Relaxed structures: Pnnm CuSe2(101) on Pna21 ZnCl2(010)

1 cell of CuSe2(101) on 1 of ZnCl2(010), with [010] along [001]; the film is strained by +1.9% and −2.2% in the plane and +0.4% along its normal. The learned potential PET-MAD placed the film on the substrate, for up to three pairs of terminations. DFT then relaxed up to 6 Å on each side of the interface, with the rest of the substrate held and the rest of the film rigid, and the same atoms of each slab alone.

The interface (20 Cl, 8 Cu, 16 Se and 10 Zn atoms), relaxed in r2SCAN+rVV10:
54
Lattice="6.0558 0 0 0 6.3673 0 0 0 43.2" pbc="T T F"
Cl 0.786 3.21 6.612
Cl 3.706 5.823 7.135
Zn 2.578 3.917 7.452
Cl 3.825 2.721 8.92
Cl 0.764 0.401 8.995
Zn 3.042 0.617 8.989
Cl 0.75 3.685 10.938
Zn 0.004 5.832 10.915
Cl 3.786 5.943 10.881
Cl 0.754 0.51 12.791
Zn 6.044 2.644 12.812
Cl 3.771 2.719 12.798
Cl 0.743 3.648 14.704
Zn 3.016 3.723 14.69
Cl 3.781 5.857 14.711
Cl 0.743 0.464 16.564
Zn 3.016 0.539 16.577
Cl 3.781 2.673 16.556
Cl 0.754 3.694 18.476
Zn 6.044 5.828 18.456
Cl 3.771 5.903 18.469
Cl 0.751 0.508 20.326
Zn 6.044 2.644 20.346
Cl 3.767 2.715 20.322
Cl 0.725 3.653 22.234
Zn 2.988 3.749 22.181
Cl 3.874 5.832 22.316
Cl 3.684 2.685 24.072
Zn 3.192 0.431 24.253
Cl 0.993 0.183 24.507
Se 5.96 3.119 26.406
Se 4.291 6.191 26.393
Cu 0.574 0.723 26.885
Cu 3.718 3.837 27.138
Se 2.899 1.411 27.493
Se 1.348 4.548 27.539
Se 5.991 0.765 29.389
Se 4.382 3.936 29.523
Cu 3.649 1.499 29.932
Cu 0.657 4.704 29.973
Se 1.319 2.264 30.514
Se 2.966 5.468 30.573
Se 4.377 1.65 32.419
Se 5.966 4.833 32.418
Cu 0.585 2.416 33.029
Cu 3.7 5.595 33.03
Se 2.918 3.178 33.437
Se 1.369 6.363 33.437
Se 5.946 2.56 35.572
Se 4.395 5.744 35.574
Cu 0.733 0.072 35.799
Cu 3.545 3.247 35.8
Se 2.914 0.918 36.58
Se 1.371 4.104 36.576

The slab of Pna21 ZnCl2(010) alone (20 Cl and 10 Zn atoms), relaxed in r2SCAN+rVV10:
30
Lattice="6.0558 0 0 0 6.3673 0 0 0 32" pbc="T T F"
Cl 0.786 3.21 6.978
Cl 3.706 5.823 7.5
Zn 2.578 3.917 7.818
Cl 3.825 2.721 9.286
Cl 0.764 0.401 9.361
Zn 3.042 0.617 9.355
Cl 3.786 5.943 11.246
Cl 0.75 3.685 11.304
Zn 0.004 5.832 11.281
Cl 0.754 0.51 13.157
Zn 6.044 2.644 13.177
Cl 3.771 2.719 13.164
Cl 0.743 3.648 15.07
Zn 3.016 3.723 15.056
Cl 3.781 5.857 15.077
Cl 0.743 0.464 16.929
Zn 3.016 0.539 16.943
Cl 3.781 2.673 16.922
Cl 0.754 3.694 18.842
Zn 6.044 5.828 18.822
Cl 3.771 5.903 18.835
Cl 0.755 0.507 20.692
Zn 0.01 2.652 20.725
Cl 3.792 2.76 20.745
Cl 0.771 3.589 22.642
Zn 3.049 3.802 22.639
Cl 3.837 5.906 22.701
Zn 2.593 0.731 24.175
Cl 3.714 2.64 24.49
Cl 0.806 0.017 25.022

The strained slab of Pnnm CuSe2(101) alone (8 Cu and 16 Se atoms), relaxed in r2SCAN+rVV10:
24
Lattice="6.0558 0 0 0 6.3673 0 0 0 24" pbc="T T F"
Se 5.951 3.009 6.902
Se 4.414 6.193 6.902
Cu 0.525 0.69 7.66
Cu 3.782 3.871 7.658
Se 2.936 1.367 7.925
Se 1.374 4.55 7.923
Se 5.974 0.727 10.04
Se 4.394 3.911 10.039
Cu 3.618 1.503 10.435
Cu 0.696 4.686 10.435
Se 1.338 2.279 11.064
Se 2.976 5.463 11.065
Se 4.39 1.673 12.952
Se 5.979 4.855 12.951
Cu 0.598 2.438 13.561
Cu 3.713 5.617 13.563
Se 1.382 0.018 13.97
Se 2.931 3.201 13.97
Se 5.958 2.583 16.104
Se 4.408 5.766 16.106
Cu 0.746 0.094 16.332
Cu 3.558 3.269 16.333
Se 2.927 0.94 17.113
Se 1.384 4.126 17.109

The interface (20 Cl, 8 Cu, 16 Se and 10 Zn atoms), relaxed in r2SCAN+rVV10:
54
Lattice="6.0558 0 0 0 6.3673 0 0 0 43.2" pbc="T T F"
Cl 3.925 2.832 6.743
Cl 0.866 0.463 6.983
Zn 2.947 1.141 7.511
Zn 0.008 5.844 8.845
Cl 3.795 5.902 8.85
Cl 0.779 3.71 8.941
Cl 0.765 0.525 10.733
Zn 0.001 2.659 10.796
Cl 3.779 2.723 10.792
Cl 0.743 3.648 12.7
Zn 3.016 3.723 12.687
Cl 3.781 5.857 12.708
Cl 0.743 0.464 14.56
Zn 3.016 0.539 14.574
Cl 3.781 2.673 14.553
Cl 0.754 3.694 16.473
Zn 6.044 5.828 16.453
Cl 3.771 5.903 16.466
Cl 0.754 0.51 18.319
Zn 6.044 2.644 18.339
Cl 3.771 2.719 18.326
Cl 0.739 3.617 20.236
Zn 3.01 3.741 20.208
Cl 3.86 5.854 20.273
Cl 3.69 2.737 22.124
Zn 3.174 0.536 22.164
Cl 0.93 0.165 22.257
Cl 4.048 6.131 24.127
Zn 0.261 5.493 24.166
Cl 0.23 3.269 24.326
Se 1.197 0.151 26.229
Se 2.867 3.342 26.274
Cu 0.528 2.644 26.765
Cu 3.425 5.652 26.978
Se 4.269 1.852 27.367
Se 5.794 5.063 27.425
Se 1.204 2.476 29.252
Se 2.81 5.705 29.379
Cu 3.556 1.758 29.817
Cu 0.487 4.916 29.823
Se 5.87 1.004 30.413
Se 4.215 4.157 30.415
Se 2.8 1.607 32.282
Se 1.211 4.79 32.283
Cu 0.534 0.845 32.894
Cu 3.475 4.024 32.892
Se 4.258 0.077 33.301
Se 5.807 3.262 33.301
Se 1.229 0.696 35.437
Se 2.779 3.88 35.435
Cu 3.622 0.001 35.663
Cu 0.378 3.193 35.664
Se 4.26 2.337 36.44
Se 5.803 5.522 36.444

The slab of Pna21 ZnCl2(010) alone (20 Cl and 10 Zn atoms), relaxed in r2SCAN+rVV10:
30
Lattice="6.0558 0 0 0 6.3673 0 0 0 30.72" pbc="T T F"
Cl 3.925 2.832 6.586
Cl 0.866 0.463 6.826
Zn 2.947 1.141 7.354
Zn 0.008 5.844 8.688
Cl 3.795 5.902 8.693
Cl 0.779 3.71 8.785
Cl 0.765 0.525 10.577
Zn 0.001 2.659 10.639
Cl 3.779 2.723 10.636
Cl 0.743 3.648 12.544
Zn 3.016 3.723 12.531
Cl 3.781 5.857 12.551
Cl 0.743 0.464 14.404
Zn 3.016 0.539 14.417
Cl 3.781 2.673 14.397
Cl 0.754 3.694 16.316
Zn 6.044 5.828 16.296
Cl 3.771 5.903 16.309
Cl 0.754 0.51 18.162
Zn 6.044 2.644 18.182
Cl 3.771 2.719 18.169
Cl 0.756 3.644 20.076
Zn 3.034 3.709 20.079
Cl 3.795 5.844 20.136
Cl 3.813 2.666 21.932
Cl 0.774 0.47 22.02
Zn 3.043 0.53 22.028
Zn 5.979 5.229 23.353
Cl 3.893 5.892 23.877
Cl 0.911 3.544 24.134
